Relaxed structures from a DFT study of F on O's site in HfZrO4 (Pc)

They can include metastable forms and reference structures, such as a clean host or a free molecule. Learned potentials proposed many of the starting structures, and made any amorphous part.

A periodic cell (FHf24O95Zr24, charge +1), relaxed in HSE06:
144
Lattice="-5.2703 -10.0914 5.0721 -5.2277 5.0457 -10.1443 5.2845 -5.0457 -10.1443" pbc="T T T"
Zr -0.1 -1.191 -17.727
O -1.364 -4.859 -16.479
O -1.37 0.183 -16.473
O -0.681 -2.193 -15.938
Hf -2.404 -6.213 -15.212
Hf 0.211 -3.879 -15.215
Hf -2.417 -1.173 -15.209
O -3.789 -5.223 -13.95
O -1.166 -4.867 -13.95
O -3.798 -0.179 -13.944
O -1.168 0.18 -13.945
O -4.51 -7.907 -13.402
O -1.877 -7.228 -13.41
O -4.518 -2.869 -13.412
O 0.736 -2.875 -13.407
O -1.895 -2.181 -13.41
Zr -2.751 -8.906 -12.666
Zr -5.378 -6.22 -12.672
Zr -0.119 -6.234 -12.683
Zr -2.746 -3.867 -12.67
Zr 2.499 -3.866 -12.679
Zr -0.132 -1.187 -12.671
Zr -2.755 1.184 -12.67
O -4.017 -10.276 -11.394
O -1.407 -9.922 -11.382
O 1.291 -5.274 -11.385
O -4 -5.231 -11.403
O -1.359 -4.876 -11.405
O 3.914 -4.815 -11.396
O -4.021 -0.178 -11.4
O -1.389 0.179 -11.399
O -3.309 -7.904 -10.858
O -0.646 -7.258 -10.869
O -5.951 -7.234 -10.869
O -3.322 -2.856 -10.87
O 1.942 -2.87 -10.862
O -5.948 -2.178 -10.862
O -0.695 -2.199 -10.863
O -3.335 2.199 -10.864
Hf -2.453 -11.289 -10.131
Hf 0.104 -8.972 -10.096
Hf -5.059 -8.913 -10.135
Hf -2.415 -6.224 -10.136
Hf 2.902 -6.092 -10.092
Hf -5.049 -3.87 -10.138
Hf 0.209 -3.871 -10.137
Hf -2.431 -1.179 -10.136
Hf -5.059 1.185 -10.14
O -3.814 -10.277 -8.868
O -1.195 -9.931 -8.859
O -3.794 -5.226 -8.881
O 1.467 -5.2 -8.856
O -6.43 -4.865 -8.87
O -1.164 -4.876 -8.876
O 4.088 -4.85 -8.875
O -3.815 -0.178 -8.879
O -6.443 0.188 -8.881
O -1.185 0.179 -8.872
O 0.737 -7.904 -8.382
O 3.354 -7.214 -8.352
O -1.908 -12.278 -8.327
O -4.536 -7.913 -8.335
O -7.168 -7.221 -8.335
O -1.892 -7.243 -8.346
O -4.535 -2.87 -8.331
O 0.716 -2.86 -8.335
O -7.166 -2.172 -8.341
O -1.912 -2.176 -8.33
O -4.535 2.179 -8.335
Zr -0.135 -11.296 -7.579
Zr -2.782 -8.913 -7.593
Zr 2.489 -8.901 -7.601
Zr -5.395 -6.231 -7.598
Zr -0.127 -6.231 -7.602
Zr -8.013 -3.867 -7.602
Zr -2.763 -3.864 -7.597
Zr 2.487 -3.832 -7.571
Zr -5.394 -1.181 -7.607
Zr -0.14 -1.177 -7.596
Zr -2.767 1.174 -7.605
O -4.031 -10.283 -6.325
O 1.238 -10.271 -6.336
O -1.4 -9.909 -6.328
O -9.266 -5.232 -6.327
O -4.025 -5.231 -6.336
O 1.23 -5.224 -6.323
O -6.646 -4.857 -6.32
O -1.392 -4.87 -6.336
O -4.019 -0.193 -6.331
O -1.393 0.191 -6.324
O -0.695 -12.264 -5.773
O -3.346 -7.91 -5.8
O 1.914 -7.893 -5.811
O -5.97 -7.24 -5.795
O -0.707 -7.246 -5.808
O -3.327 -2.873 -5.77
O -8.582 -2.848 -5.798
O 1.915 -2.846 -5.784
O -5.954 -2.185 -5.789
O -0.709 -2.187 -5.79
O -3.341 2.18 -5.796
Hf 0.223 -13.941 -5.068
Hf -2.446 -11.264 -5.062
Hf -5.081 -8.922 -5.064
Hf 0.186 -8.924 -5.068
Hf -7.693 -6.221 -5.06
Hf -2.438 -6.244 -5.094
Hf -5.075 -3.872 -5.067
Hf 0.189 -3.866 -5.07
Hf -2.441 -1.178 -5.065
O -3.823 -10.266 -3.8
O -1.194 -9.907 -3.801
O -3.818 -5.254 -3.825
O -9.071 -5.22 -3.796
O -6.438 -4.869 -3.786
O -1.202 -4.868 -3.816
O -3.828 -0.187 -3.801
O -1.195 0.167 -3.797
O -1.922 -12.259 -3.256
O -4.555 -7.913 -3.264
O -7.175 -7.223 -3.252
O -1.919 -7.218 -3.271
O 0.698 -2.87 -3.259
O -4.521 -2.886 -3.232
O -1.927 -2.187 -3.247
Zr -2.745 -3.93 -2.632
Zr -2.782 -8.903 -2.53
Zr -5.41 -6.237 -2.514
Zr -0.144 -6.242 -2.525
Zr -0.146 -1.185 -2.525
O -4.033 -10.266 -1.254
O -1.404 -9.894 -1.253
O -4.045 -5.134 -1.268
O -1.432 -4.841 -1.268
O -3.366 -7.871 -0.737
O -5.974 -7.223 -0.704
F -3.312 -2.828 -0.686
O -0.761 -2.178 -0.716
Hf -2.449 -11.255 0.009
Hf -5.085 -8.918 0.009
Hf -2.456 -6.215 0.007
O -3.832 -10.267 1.27
O -3.848 -5.221 1.259
O -4.563 -7.922 1.818

A periodic cell (FHf24O95Zr24, net moment 1 μB), relaxed in HSE06:
144
Lattice="-5.2703 -10.0914 5.0721 -5.2277 5.0457 -10.1443 5.2845 -5.0457 -10.1443" pbc="T T T"
Zr -0.107 -1.185 -17.749
O -1.363 -4.865 -16.478
O -1.359 0.193 -16.47
O -0.689 -2.188 -15.959
Hf -2.399 -6.213 -15.204
Hf 0.219 -3.855 -15.224
Hf -2.412 -1.166 -15.21
O -1.184 -4.824 -13.951
O -3.795 -5.224 -13.944
O -3.792 -0.175 -13.942
O -1.155 0.184 -13.95
O 0.767 -2.778 -13.514
O -4.522 -7.905 -13.421
O -1.885 -7.207 -13.416
O -4.523 -2.87 -13.4
O -1.903 -2.164 -13.405
Zr -2.754 -8.884 -12.699
Zr -5.377 -6.224 -12.673
Zr -0.123 -6.193 -12.666
Zr -2.747 -3.858 -12.672
Zr -0.125 -1.185 -12.682
Zr -2.752 1.189 -12.671
Zr 2.355 -3.979 -12.579
O -4.003 -10.27 -11.411
O -1.395 -9.896 -11.42
O -4.005 -5.232 -11.401
O -1.374 -4.876 -11.398
O 3.91 -4.884 -11.377
O -4.003 -0.191 -11.406
O -1.374 0.19 -11.403
O 1.297 -5.389 -11.299
O -3.328 -7.899 -10.88
O -0.7 -7.259 -10.852
O -5.951 -7.228 -10.864
O -3.32 -2.862 -10.86
O -5.951 -2.198 -10.862
O -0.698 -2.207 -10.89
O -3.31 2.182 -10.861
O 1.916 -2.869 -10.846
Hf -2.465 -11.213 -10.223
Hf -5.058 -8.899 -10.137
Hf 0.205 -8.918 -10.126
Hf -2.421 -6.231 -10.136
Hf 2.855 -6.243 -10.123
Hf -5.052 -3.874 -10.139
Hf 0.207 -3.891 -10.142
Hf -2.418 -1.181 -10.148
Hf -5.049 1.163 -10.145
O -3.771 -10.247 -8.889
O -1.162 -10 -8.879
O -3.804 -5.232 -8.869
O -6.437 -4.865 -8.876
O -1.179 -4.879 -8.872
O 4.084 -4.868 -8.864
O -3.801 -0.19 -8.881
O -6.424 0.175 -8.876
O -1.174 0.174 -8.883
O 1.458 -5.232 -8.838
F -1.94 -12.28 -8.331
O -4.535 -7.91 -8.332
O 0.714 -7.933 -8.312
O -7.163 -7.217 -8.334
O -1.896 -7.245 -8.342
O 3.359 -7.223 -8.316
O -4.539 -2.875 -8.332
O 0.717 -2.872 -8.336
O -7.173 -2.179 -8.331
O -1.907 -2.182 -8.343
O -4.533 2.178 -8.349
Zr -0.051 -11.237 -7.558
Zr -2.759 -8.906 -7.593
Zr 2.51 -8.897 -7.595
Zr -5.394 -6.221 -7.597
Zr -0.129 -6.223 -7.596
Zr -8.026 -3.863 -7.599
Zr -2.765 -3.863 -7.597
Zr 2.488 -3.862 -7.593
Zr -5.388 -1.185 -7.601
Zr -0.138 -1.19 -7.604
Zr -2.764 1.179 -7.617
O -4.012 -10.29 -6.335
O 1.247 -10.26 -6.315
O -1.381 -9.911 -6.336
O -9.269 -5.233 -6.334
O -4.023 -5.229 -6.32
O 1.233 -5.229 -6.314
O -6.653 -4.853 -6.333
O -1.395 -4.865 -6.33
O -4.016 -0.171 -6.342
O -1.393 0.188 -6.343
O -0.724 -12.285 -5.827
O -3.332 -7.908 -5.792
O 1.923 -7.898 -5.784
O -5.957 -7.231 -5.789
O -0.709 -7.231 -5.786
O -3.334 -2.854 -5.793
O 1.921 -2.853 -5.79
O -8.608 -2.834 -5.81
O -5.961 -2.186 -5.788
O -0.711 -2.192 -5.798
O -3.331 2.207 -5.824
Hf 0.177 -13.972 -5.084
Hf -2.438 -11.267 -5.06
Hf -5.069 -8.921 -5.073
Hf 0.187 -8.896 -5.05
Hf -7.694 -6.219 -5.07
Hf -2.444 -6.216 -5.062
Hf -5.06 -3.86 -5.05
Hf 0.185 -3.866 -5.058
Hf -2.439 -1.165 -5.067
O -3.82 -10.27 -3.805
O -1.195 -9.915 -3.808
O -9.074 -5.216 -3.811
O -3.822 -5.235 -3.79
O -6.449 -4.865 -3.807
O -1.195 -4.868 -3.803
O -3.881 -0.244 -3.821
O -1.215 0.171 -3.819
O -1.918 -12.271 -3.271
O -4.558 -7.919 -3.259
O -7.178 -7.215 -3.259
O -1.923 -7.229 -3.263
O 0.709 -2.861 -3.263
O -1.928 -2.179 -3.259
O -4.551 -2.883 -3.236
Zr -2.786 -8.908 -2.524
Zr -5.407 -6.231 -2.528
Zr -0.156 -6.223 -2.527
Zr -2.791 -3.856 -2.512
Zr -0.167 -1.17 -2.534
O -4.039 -10.281 -1.26
O -1.411 -9.907 -1.261
O -1.405 -4.881 -1.262
O -4.051 -5.25 -1.242
O -3.36 -7.905 -0.717
O -6.005 -7.228 -0.693
O -3.319 -2.921 -0.668
O -0.716 -2.216 -0.734
Hf -2.46 -11.26 0.007
Hf -5.103 -8.925 -0.001
Hf -2.453 -6.226 0.004
O -3.843 -10.255 1.266
O -3.809 -5.229 1.293
O -4.614 -7.904 1.811

A periodic cell (FHf24O95Zr24, charge -1), relaxed in HSE06:
144
Lattice="-5.2703 -10.0914 5.0721 -5.2277 5.0457 -10.1443 5.2845 -5.0457 -10.1443" pbc="T T T"
Zr -0.099 -1.185 -17.76
O -1.356 -4.874 -16.504
O -1.366 0.192 -16.476
O -0.704 -2.213 -16.004
Hf 0.244 -3.857 -15.278
Hf -2.396 -6.213 -15.213
Hf -2.38 -1.16 -15.206
O -1.193 -4.81 -13.99
O -3.8 -5.237 -13.941
O -3.776 -0.188 -13.945
O -1.133 0.128 -13.938
O 1.051 -2.567 -13.819
O -4.526 -7.915 -13.42
O -1.889 -7.207 -13.424
O -4.507 -2.866 -13.397
O -1.84 -2.219 -13.392
Zr -2.75 -8.886 -12.677
Zr -5.378 -6.242 -12.661
Zr -0.141 -6.144 -12.665
Zr -2.758 -3.889 -12.674
Zr -2.723 1.167 -12.678
Zr -0.096 -1.376 -12.578
Zr 2.229 -3.918 -12.549
O -4.031 -10.287 -11.387
O -1.442 -9.935 -11.387
O -4.026 -5.227 -11.396
O -1.429 -4.925 -11.388
O 3.887 -4.852 -11.412
O -4.007 -0.19 -11.419
O -1.369 0.177 -11.403
O 1.341 -5.446 -11.316
O -3.346 -7.894 -10.895
O -0.708 -7.274 -10.853
O -3.315 -2.865 -10.863
O -5.95 -2.192 -10.865
O -3.303 2.176 -10.872
O -5.947 -7.229 -10.846
O 1.964 -2.845 -10.788
O -0.704 -2.146 -10.736
Hf -2.539 -11.282 -10.167
Hf 0.208 -3.907 -10.227
Hf -5.058 1.171 -10.171
Hf -5.064 -8.921 -10.097
Hf 0.183 -8.927 -10.112
Hf -2.443 -6.25 -10.119
Hf 2.868 -6.242 -10.137
Hf -5.059 -3.873 -10.139
Hf -2.441 -1.171 -10.137
O -3.718 -10.15 -8.891
O -1.139 -10.023 -8.856
O -3.814 -5.227 -8.866
O 1.448 -5.236 -8.86
O -6.442 -4.863 -8.871
O -1.195 -4.869 -8.884
O 4.082 -4.868 -8.879
O -3.83 -0.191 -8.895
O -6.429 0.18 -8.894
O -1.178 0.178 -8.891
O -4.54 2.189 -8.405
F -1.862 -12.308 -8.253
O -4.527 -7.88 -8.321
O 0.708 -7.932 -8.299
O -7.157 -7.231 -8.342
O -1.886 -7.244 -8.339
O 3.358 -7.218 -8.327
O -4.545 -2.877 -8.336
O 0.717 -2.874 -8.325
O -7.171 -2.181 -8.344
O -1.945 -2.153 -8.296
Zr -2.757 1.166 -7.666
Zr -0.029 -11.242 -7.551
Zr -2.745 -8.903 -7.578
Zr 2.511 -8.883 -7.597
Zr -5.395 -6.215 -7.592
Zr -0.128 -6.201 -7.612
Zr -8.026 -3.866 -7.603
Zr -2.762 -3.862 -7.6
Zr 2.468 -3.863 -7.61
Zr -5.4 -1.188 -7.618
Zr -0.142 -1.205 -7.616
O -4.014 -0.19 -6.355
O -1.401 0.184 -6.359
O -3.992 -10.301 -6.332
O 1.263 -10.251 -6.308
O -1.359 -9.894 -6.321
O -9.278 -5.234 -6.336
O -4.023 -5.227 -6.312
O 1.239 -5.231 -6.319
O -6.659 -4.853 -6.321
O -1.393 -4.863 -6.335
O -3.338 2.206 -5.981
O -0.692 -12.256 -5.787
O -3.332 -7.907 -5.773
O 1.931 -7.896 -5.77
O -5.958 -7.236 -5.798
O -0.707 -7.221 -5.781
O -3.333 -2.86 -5.779
O 1.922 -2.858 -5.789
O -8.607 -2.833 -5.821
O -5.963 -2.19 -5.798
O -0.712 -2.192 -5.789
Hf 0.172 -13.967 -5.09
Hf -5.071 -8.933 -5.087
Hf 0.193 -8.886 -5.053
Hf -7.696 -6.224 -5.071
Hf -2.444 -6.209 -5.057
Hf 0.192 -3.863 -5.057
Hf -2.436 -1.163 -5.074
Hf -2.414 -11.24 -5.038
Hf -5.06 -3.853 -5.035
O -1.197 0.151 -3.853
O -3.821 -10.263 -3.802
O -1.188 -9.903 -3.79
O -9.068 -5.213 -3.805
O -3.821 -5.226 -3.779
O -6.444 -4.865 -3.788
O -1.19 -4.867 -3.808
O -3.901 -0.188 -3.823
O -4.566 -7.917 -3.253
O -7.168 -7.226 -3.293
O -1.921 -7.227 -3.261
O 0.71 -2.865 -3.265
O -1.938 -2.174 -3.263
O -1.919 -12.259 -3.241
O -4.552 -2.853 -3.239
Zr -0.173 -1.156 -2.553
Zr -2.794 -8.906 -2.521
Zr -5.432 -6.242 -2.504
Zr -0.159 -6.222 -2.534
Zr -2.81 -3.839 -2.505
O -4.044 -10.287 -1.263
O -1.42 -9.904 -1.251
O -1.414 -4.883 -1.276
O -4.073 -5.25 -1.233
O -0.72 -2.206 -0.757
O -3.364 -7.898 -0.724
O -6.03 -7.247 -0.673
O -3.315 -2.943 -0.647
Hf -2.457 -11.269 0.004
Hf -5.107 -8.934 -0.008
Hf -2.461 -6.218 -0.002
O -3.835 -10.261 1.266
O -3.799 -5.229 1.301
O -4.595 -7.91 1.808

A periodic cell (FHf24O95Zr24, charge -1), relaxed in HSE06:
144
Lattice="-5.2703 -10.0914 5.0721 -5.2277 5.0457 -10.1443 5.2845 -5.0457 -10.1443" pbc="T T T"
Zr -0.099 -1.184 -17.745
O -1.363 -4.869 -16.497
O -1.367 0.201 -16.47
O -0.7 -2.19 -15.978
Hf 0.227 -3.85 -15.251
Hf -2.395 -6.207 -15.202
Hf -2.406 -1.162 -15.214
O -1.209 -4.779 -13.979
O -3.805 -5.228 -13.942
O -3.785 -0.174 -13.945
O -1.143 0.165 -13.942
O 0.881 -2.65 -13.687
O -4.526 -7.907 -13.418
O -1.886 -7.195 -13.425
O -4.52 -2.866 -13.4
O -1.886 -2.172 -13.396
Zr -2.744 -8.868 -12.694
Zr -5.379 -6.227 -12.671
Zr -2.756 -3.865 -12.675
Zr -0.126 -1.231 -12.663
Zr -2.747 1.191 -12.674
Zr -0.119 -6.101 -12.637
Zr 2.233 -3.973 -12.53
O -4.018 -10.273 -11.398
O -1.423 -9.916 -11.404
O -4.026 -5.226 -11.397
O -1.433 -4.912 -11.379
O 3.913 -4.866 -11.395
O -4.003 -0.19 -11.416
O -1.375 0.202 -11.405
O 1.372 -5.512 -11.265
O -3.341 -7.897 -10.89
O -5.951 -7.222 -10.855
O -3.326 -2.861 -10.861
O -5.955 -2.196 -10.868
O -0.712 -2.181 -10.868
O -3.307 2.183 -10.867
O -0.709 -7.269 -10.828
O 1.934 -2.858 -10.814
Hf -2.499 -11.242 -10.197
Hf 0.213 -3.928 -10.231
Hf -2.42 -1.18 -10.153
Hf -5.052 1.161 -10.16
Hf -5.063 -8.901 -10.126
Hf 0.195 -8.918 -10.115
Hf 2.889 -6.255 -10.113
Hf -2.44 -6.246 -10.118
Hf -5.06 -3.87 -10.14
O -3.757 -10.195 -8.887
O -1.16 -10.014 -8.866
O -3.815 -5.228 -8.864
O -6.44 -4.861 -8.873
O -1.193 -4.878 -8.879
O 4.087 -4.868 -8.865
O -3.813 -0.19 -8.896
O -6.429 0.178 -8.889
O -1.174 0.172 -8.892
O 1.449 -5.238 -8.836
O -4.537 2.186 -8.38
F -1.927 -12.305 -8.299
O -4.535 -7.888 -8.329
O 0.704 -7.939 -8.295
O -7.161 -7.219 -8.337
O -1.898 -7.244 -8.326
O 3.362 -7.224 -8.298
O -4.542 -2.873 -8.336
O 0.724 -2.86 -8.347
O -7.173 -2.179 -8.342
O -1.922 -2.17 -8.335
Zr -0.053 -11.246 -7.553
Zr -2.758 -8.903 -7.583
Zr 2.501 -8.898 -7.598
Zr -5.394 -6.208 -7.59
Zr -0.131 -6.205 -7.609
Zr -8.024 -3.86 -7.599
Zr -2.761 -3.861 -7.604
Zr 2.466 -3.859 -7.607
Zr -5.394 -1.184 -7.612
Zr -0.137 -1.206 -7.615
Zr -2.762 1.173 -7.644
O -4.016 -0.176 -6.358
O -1.4 0.19 -6.356
O -4.013 -10.293 -6.334
O 1.245 -10.255 -6.312
O -1.381 -9.904 -6.327
O -9.268 -5.233 -6.334
O -4.022 -5.221 -6.311
O 1.231 -5.228 -6.312
O -1.395 -4.861 -6.334
O -6.657 -4.848 -6.327
O -3.334 2.213 -5.911
O -0.711 -12.267 -5.802
O -3.335 -7.904 -5.781
O 1.925 -7.898 -5.775
O -5.956 -7.226 -5.791
O -0.71 -7.223 -5.779
O 1.918 -2.851 -5.792
O -8.609 -2.828 -5.814
O -3.33 -2.85 -5.794
O -5.963 -2.184 -5.798
O -0.712 -2.194 -5.804
Hf 0.174 -13.97 -5.089
Hf -5.073 -8.92 -5.076
Hf 0.184 -8.89 -5.054
Hf -7.695 -6.215 -5.071
Hf -2.446 -6.207 -5.06
Hf 0.184 -3.861 -5.057
Hf -2.436 -1.157 -5.071
Hf -2.433 -11.256 -5.046
Hf -5.051 -3.836 -5.026
O -3.819 -10.259 -3.805
O -1.196 -9.906 -3.8
O -9.067 -5.207 -3.807
O -3.822 -5.23 -3.78
O -6.446 -4.859 -3.797
O -1.194 -4.866 -3.808
O -3.889 -0.215 -3.841
O -1.194 0.147 -3.847
O -1.918 -12.263 -3.257
O -4.565 -7.916 -3.253
O -7.173 -7.221 -3.28
O -1.925 -7.226 -3.262
O 0.711 -2.857 -3.268
O -1.926 -2.176 -3.263
O -4.536 -2.856 -3.236
Zr -2.792 -8.903 -2.521
Zr -5.42 -6.232 -2.517
Zr -0.161 -6.219 -2.533
Zr -2.81 -3.834 -2.5
Zr -0.172 -1.152 -2.545
O -4.044 -10.283 -1.261
O -1.421 -9.903 -1.257
O -1.404 -4.887 -1.273
O -4.067 -5.257 -1.237
O -0.711 -2.219 -0.75
O -3.363 -7.902 -0.718
O -6.018 -7.235 -0.682
O -3.294 -2.972 -0.622
Hf -2.462 -11.261 0.005
Hf -5.11 -8.929 -0.005
Hf -2.461 -6.218 -0.003
O -3.834 -10.252 1.267
O -3.812 -5.241 1.301
O -4.613 -7.91 1.815

A periodic cell (FHf24O95Zr24, charge +1), relaxed in DD-r2SCAN (20.5% exact exchange):
144
Lattice="-5.2573 -10.0683 5.0593 -5.2122 5.0342 -10.1186 5.2723 -5.0342 -10.1186" pbc="T T T"
Zr -0.095 -1.186 -17.686
O -1.348 -4.845 -16.439
O -1.354 0.186 -16.434
O -0.672 -2.185 -15.887
Hf -2.396 -6.197 -15.175
Hf 0.213 -3.873 -15.179
Hf -2.407 -1.168 -15.173
O -3.784 -5.22 -13.919
O -1.168 -4.847 -13.92
O -3.792 -0.186 -13.914
O -1.169 0.188 -13.915
O -4.504 -7.9 -13.36
O -1.878 -7.2 -13.367
O -4.511 -2.874 -13.369
O 0.729 -2.88 -13.363
O -1.895 -2.164 -13.367
Zr -0.115 -6.218 -12.654
Zr 2.497 -3.859 -12.65
Zr -2.741 -8.888 -12.637
Zr -5.36 -6.204 -12.642
Zr -2.735 -3.86 -12.641
Zr -0.127 -1.183 -12.642
Zr -2.743 1.181 -12.641
O -3.995 -10.257 -11.367
O -1.392 -9.896 -11.356
O 1.298 -5.267 -11.36
O -3.978 -5.223 -11.375
O -1.345 -4.861 -11.378
O 3.913 -4.802 -11.369
O -3.998 -0.181 -11.373
O -1.375 0.182 -11.372
O -3.294 -7.89 -10.819
O -5.928 -7.213 -10.83
O -0.638 -7.235 -10.83
O -3.307 -2.854 -10.831
O 1.944 -2.869 -10.824
O -5.926 -2.169 -10.823
O -0.687 -2.189 -10.824
O -3.321 2.19 -10.825
Hf -2.443 -11.261 -10.108
Hf 0.109 -8.952 -10.075
Hf -5.043 -8.895 -10.112
Hf -2.407 -6.207 -10.113
Hf 2.894 -6.078 -10.071
Hf -5.034 -3.863 -10.114
Hf 0.21 -3.865 -10.114
Hf -2.423 -1.174 -10.113
Hf -5.044 1.179 -10.116
O -3.808 -10.26 -8.851
O -3.79 -5.223 -8.862
O -1.168 -4.857 -8.859
O -6.419 -4.846 -8.853
O 4.07 -4.831 -8.857
O -3.811 -0.186 -8.861
O -6.432 0.195 -8.864
O -1.187 0.186 -8.855
O -1.196 -9.9 -8.843
O 1.457 -5.197 -8.84
O 0.732 -7.895 -8.353
O -1.908 -12.238 -8.297
O -4.53 -7.907 -8.306
O -7.154 -7.193 -8.306
O -1.893 -7.214 -8.316
O 3.339 -7.188 -8.324
O -4.529 -2.876 -8.3
O 0.708 -2.865 -8.304
O -7.153 -2.156 -8.311
O -1.913 -2.159 -8.299
O -4.529 2.162 -8.306
Zr -0.131 -11.268 -7.564
Zr -2.771 -8.894 -7.576
Zr 2.486 -8.883 -7.584
Zr -5.377 -6.215 -7.581
Zr -0.123 -6.214 -7.585
Zr -7.989 -3.86 -7.585
Zr -2.753 -3.857 -7.581
Zr 2.484 -3.826 -7.556
Zr -5.377 -1.178 -7.591
Zr -0.136 -1.173 -7.58
Zr -2.756 1.17 -7.588
O -4.01 -10.263 -6.311
O 1.245 -10.251 -6.321
O -1.386 -9.883 -6.315
O -9.233 -5.224 -6.313
O -4.004 -5.223 -6.321
O 1.237 -5.216 -6.31
O -1.378 -4.854 -6.322
O -6.619 -4.842 -6.306
O -3.998 -0.197 -6.317
O -1.379 0.195 -6.31
O -3.331 -7.896 -5.774
O 1.914 -7.879 -5.785
O -5.949 -7.22 -5.77
O -0.7 -7.225 -5.782
O -8.554 -2.846 -5.772
O 1.916 -2.845 -5.759
O -5.933 -2.176 -5.762
O -0.702 -2.178 -5.764
O -3.326 2.171 -5.769
O -0.688 -12.232 -5.748
O -3.312 -2.871 -5.742
Hf 0.222 -13.912 -5.057
Hf -2.439 -11.237 -5.052
Hf -5.066 -8.904 -5.054
Hf 0.186 -8.905 -5.058
Hf -2.43 -6.226 -5.083
Hf -5.06 -3.866 -5.056
Hf 0.19 -3.86 -5.06
Hf -2.434 -1.173 -5.055
Hf -7.671 -6.205 -5.049
O -3.82 -10.251 -3.796
O -1.198 -9.877 -3.798
O -9.055 -5.216 -3.792
O -3.815 -5.248 -3.818
O -6.428 -4.85 -3.782
O -1.204 -4.851 -3.812
O -3.824 -0.194 -3.798
O -1.198 0.175 -3.793
O -1.921 -7.19 -3.253
O -1.924 -12.219 -3.239
O -4.549 -7.906 -3.247
O -7.163 -7.195 -3.236
O -4.517 -2.89 -3.214
O 0.689 -2.876 -3.243
O -1.93 -2.169 -3.228
Zr -2.737 -3.919 -2.625
Zr -2.773 -8.885 -2.527
Zr -5.393 -6.221 -2.511
Zr -0.141 -6.225 -2.521
Zr -0.143 -1.18 -2.522
O -4.013 -10.247 -1.253
O -1.391 -9.868 -1.253
O -4.024 -5.127 -1.264
O -1.419 -4.825 -1.266
O -3.353 -7.858 -0.724
O -5.953 -7.202 -0.691
F -3.303 -2.828 -0.673
O -0.757 -2.172 -0.704
Hf -2.442 -11.228 0.006
Hf -5.072 -8.9 0.007
Hf -2.45 -6.198 0.004
O -3.83 -10.252 1.261
O -3.845 -5.216 1.252
O -4.559 -7.915 1.821
